Relaxed structures: Si0.25Ge0.6875Sn0.0625/Si0.8125Ge0.1875 on Si0.75Ge0.25(001)

Each layer is strained to the substrate's lattice, and an alloy is one quasirandom cell.

Bulk Si0.25Ge0.6875Sn0.0625, strained in its (001) plane (22 Ge, 8 Si and 2 Sn atoms), relaxed in r2SCAN+rVV10:
32
Lattice="7.7584 0 0 0 7.7584 0 0 0 11.5389" pbc="T T T"
Si 0.014 3.885 0.726
Si 3.864 3.878 0.723
Si 3.889 7.757 0.747
Ge 7.746 7.756 0.749
Ge 1.958 0.008 2.142
Ge 1.933 3.87 2.117
Ge 5.826 3.882 2.11
Si 5.802 7.755 2.137
Ge 1.861 5.813 3.504
Si 5.897 5.839 3.474
Ge 1.971 1.944 3.613
Ge 5.787 1.918 3.594
Ge 0.002 1.937 5.034
Sn 3.895 5.82 4.992
Ge 7.74 5.823 4.976
Si 3.877 1.941 5.052
Ge 3.857 0.089 6.526
Ge 3.86 3.792 6.52
Ge 0.016 3.899 6.463
Ge 0.021 7.74 6.467
Ge 5.825 3.938 7.878
Ge 5.83 7.699 7.883
Ge 1.935 3.888 7.986
Ge 1.93 7.749 7.991
Sn 5.803 1.943 9.44
Si 1.949 5.819 9.399
Ge 5.81 5.815 9.377
Ge 1.958 1.939 9.452
Ge 0.021 5.798 10.819
Ge 3.858 5.822 10.843
Ge 0.08 1.964 10.929
Si 3.8 1.933 10.96

A superlattice of the two layers (40 Ge, 53 Si and 3 Sn atoms), relaxed in r2SCAN:
96
Lattice="7.7584 0 0 0 7.7584 0 0 0 33.6698" pbc="T T T"
Ge 7.719 0.034 0.703
Si 0.003 3.847 0.683
Si 3.883 3.878 0.707
Si 3.921 7.756 0.731
Ge 1.953 0.034 2.088
Si 5.812 0.004 2.14
Ge 1.931 3.839 2.076
Ge 5.836 3.873 2.103
Ge 1.853 5.814 3.437
Si 5.91 5.836 3.459
Ge 1.976 1.939 3.6
Ge 5.787 1.919 3.596
Sn 3.884 5.819 4.95
Ge 0.007 1.936 5.025
Si 3.876 1.939 5.047
Ge 7.755 5.822 4.954
Ge 3.854 0.079 6.508
Ge 3.856 3.8 6.501
Ge 0.022 3.901 6.45
Ge 0.026 7.736 6.455
Ge 5.824 3.94 7.863
Ge 5.829 7.695 7.868
Ge 1.937 3.89 7.978
Ge 1.932 7.747 7.984
Ge 1.96 1.94 9.446
Sn 5.801 1.941 9.432
Si 1.949 5.818 9.392
Ge 5.81 5.815 9.369
Ge 0.023 5.798 10.813
Ge 3.856 5.822 10.837
Ge 0.082 1.964 10.929
Si 3.797 1.933 10.96
Si 0.015 3.889 12.265
Si 3.862 3.881 12.261
Si 3.881 7.754 12.286
Ge 7.754 7.752 12.291
Ge 5.824 3.887 13.647
Ge 1.933 3.881 13.662
Ge 1.961 7.755 13.704
Si 5.799 7.751 13.662
Si 5.889 5.846 15.009
Ge 5.786 1.911 15.113
Ge 1.864 5.804 15.088
Ge 1.968 1.953 15.152
Ge 7.711 5.825 16.54
Si 3.886 1.944 16.581
Ge 7.747 1.937 16.565
Sn 3.919 5.818 16.576
Si 3.851 0.117 18.031
Si 3.913 3.764 18.035
Si 7.716 3.883 17.952
Si 0.014 7.758 17.96
Si 1.918 0.02 19.364
Ge 5.828 0.006 19.356
Ge 1.917 3.863 19.353
Si 5.832 3.873 19.363
Si 1.943 5.842 20.721
Si 5.81 5.797 20.718
Si 1.912 1.919 20.761
Ge 5.844 1.965 20.79
Si 3.848 1.94 22.117
Si 3.88 5.818 22.081
Si 7.753 5.819 22.063
Si 0.031 1.94 22.155
Si 0.004 3.901 23.45
Si 7.756 7.737 23.448
Si 3.873 3.889 23.453
Si 3.88 7.749 23.452
Si 1.933 3.914 24.791
Si 5.824 3.884 24.806
Si 1.933 7.725 24.79
Si 5.825 7.754 24.804
Ge 1.912 1.943 26.151
Si 5.846 1.936 26.154
Si 1.916 5.817 26.157
Si 5.842 5.823 26.158
Si 0.005 5.819 27.529
Ge 3.874 5.822 27.525
Ge 3.905 1.938 27.557
Si 7.735 1.94 27.557
Si 3.9 3.894 28.922
Si 7.74 3.889 28.894
Si 3.855 7.746 28.931
Si 0.026 7.75 28.892
Ge 1.941 3.882 30.294
Si 5.82 3.918 30.259
Ge 5.826 7.718 30.269
Si 1.935 7.754 30.291
Ge 5.81 1.971 31.634
Si 1.952 1.912 31.666
Si 1.939 5.844 31.681
Si 5.825 5.789 31.678
Si 3.874 1.934 33.043
Si 0.011 1.961 32.981
Si -0.001 5.799 33.028
Si 3.886 5.821 33.032
